Relaxed structures: Fm-3m PbSe(100) on P42/m PdS(001)

4 cells of PbSe(100) on 2 of PdS(001), with [01-1] along [110]; the film is strained by +4.9% and +4.9% in the plane and −1.4% along its normal. The learned potential PET-MAD placed the film on the substrate, for up to three pairs of terminations. DFT then relaxed up to 6 Å on each side of the interface, with the rest of the substrate held and the rest of the film rigid, and the same atoms of each slab alone.

The strained slab of Fm-3m PbSe(100) alone (32 Pb and 32 Se atoms), relaxed in r2SCAN+rVV10:
64
Lattice="6.4478 6.4478 0 -6.4478 6.4478 0 0 0 34.56" pbc="T T F"
Pb -0.342 2.377 6.707
Se 2.52 2.691 6.674
Pb -3.913 5.602 6.706
Pb 2.534 5.601 6.705
Se -0.328 5.915 6.676
Pb -0.343 8.825 6.706
Se 2.519 9.139 6.677
Se -0.328 12.362 6.676
Se -0.622 2.636 9.549
Se -3.636 5.86 9.548
Se 2.812 5.861 9.547
Pb -3.651 8.906 9.548
Se -0.622 9.085 9.549
Pb -0.608 5.681 9.55
Pb 2.797 8.907 9.551
Pb -0.607 12.13 9.55
Pb -0.522 2.513 12.73
Pb -3.746 5.737 12.73
Se -0.522 5.737 12.73
Pb 2.702 5.737 12.73
Se -3.746 8.961 12.73
Pb -0.522 8.961 12.73
Se 2.702 8.961 12.73
Se -0.522 12.184 12.73
Se -0.522 2.513 15.759
Se -3.746 5.737 15.759
Pb -0.522 5.737 15.759
Se 2.702 5.737 15.759
Pb -3.746 8.961 15.759
Se -0.522 8.961 15.759
Pb 2.702 8.961 15.759
Pb -0.522 12.184 15.759
Pb -0.522 2.513 18.788
Pb -3.746 5.737 18.788
Se -0.522 5.737 18.788
Pb 2.702 5.737 18.788
Se -3.746 8.961 18.788
Pb -0.522 8.961 18.788
Se 2.702 8.961 18.788
Se -0.522 12.184 18.788
Se -0.522 2.513 21.817
Se -3.746 5.737 21.817
Pb -0.522 5.737 21.817
Se 2.702 5.737 21.817
Pb -3.746 8.961 21.817
Se -0.522 8.961 21.817
Pb 2.702 8.961 21.817
Pb -0.522 12.184 21.817
Pb -0.507 2.514 25.06
Se -0.539 5.62 25.059
Pb -3.731 5.737 25.06
Pb 2.717 5.737 25.06
Se -3.763 8.844 25.059
Se 2.685 8.844 25.059
Pb -0.506 8.961 25.06
Se -0.539 12.068 25.059
Se -0.527 2.306 27.914
Se -3.751 5.53 27.914
Se 2.697 5.53 27.914
Pb -0.519 5.872 27.884
Se -0.527 8.754 27.914
Pb -3.743 9.096 27.884
Pb 2.705 9.096 27.884
Pb -0.519 12.32 27.884
